Ca4P2HI (R-3m)

Ca4P2HI was modelled from Sr4N2HCl (R-3m; itself a constructed crystal) by replacing Sr by Ca, then replacing Cl by I, then replacing N by P.

Method
Structure relaxed by r2SCAN in our DFT code. Also run on that structure: the hybrid HSE06 (our DFT code). Relaxed separately: PBEsol (our DFT code).

Computing times, on virtual CPUs of a shared AMD EPYC server
Method | k-points | One run
r2SCAN (our DFT code) | 8×8×8 | 68 s on 1 CPU
PBEsol (our DFT code) | 8×8×8 | 43 s on 1 CPU
r2SCAN+SOC (our DFT code) | 8×8×8 | 66 s on 2 CPUs
MS-B86bl (VASP) | 8×8×8 | not given
HSE06 (our DFT code) | 4×4×4 | 38 s on 2 CPUs
One run is the wall time to compute the 8-atom cell from scratch, at fixed geometry with those k-points, plus any analysis of its bands, orbitals and charges, which differs between methods.

A machine-learned potential finds that this structure, once disturbed, distorts and gains at least 8 meV per atom. Spin-orbit coupling is left out of the properties listed below, though the crystal holds I. The formation energy's elemental references include the I2 molecule and orthorhombic P.

Properties
Property | Method and value
Band gap (eV) | r2SCAN gives 1.94, HSE06 gives 2.32, PBEsol gives 1.50
Formation energy (eV/atom) | r2SCAN gives −1.332, PBEsol gives −1.181
Volume per atom (Å³) | r2SCAN gives 25.67, PBEsol gives 24.56
Mean static permittivity | r2SCAN gives 21.7, PBEsol gives 18.3
Bulk modulus (GPa) | PBEsol gives 33
Harmonic-mean electron mass (m_e) | r2SCAN gives 0.597, PBEsol gives 0.579

In r2SCAN the gap is indirect; the valence edge is mainly P p; the conduction edge is mainly Ca d and Ca s.

Stability
At 0 K, r2SCAN finds no imaginary vibration at the zone centre.

Structure
The crystal is trigonal (R-3m). Its primitive cell in extended XYZ format, in Å:
8
Lattice="4.2443 0 0 -2.1221 -3.6757 0 0 2.4504 -13.1653" pbc="T T T"
H 0 0 0
P 2.122 -1.225 -2.839
P 0 0 -10.326
I 2.122 1.225 -6.583
Ca 2.122 -1.225 -8.907
Ca 0 0 -4.259
Ca 2.122 1.225 -11.733
Ca 0 -2.45 -1.432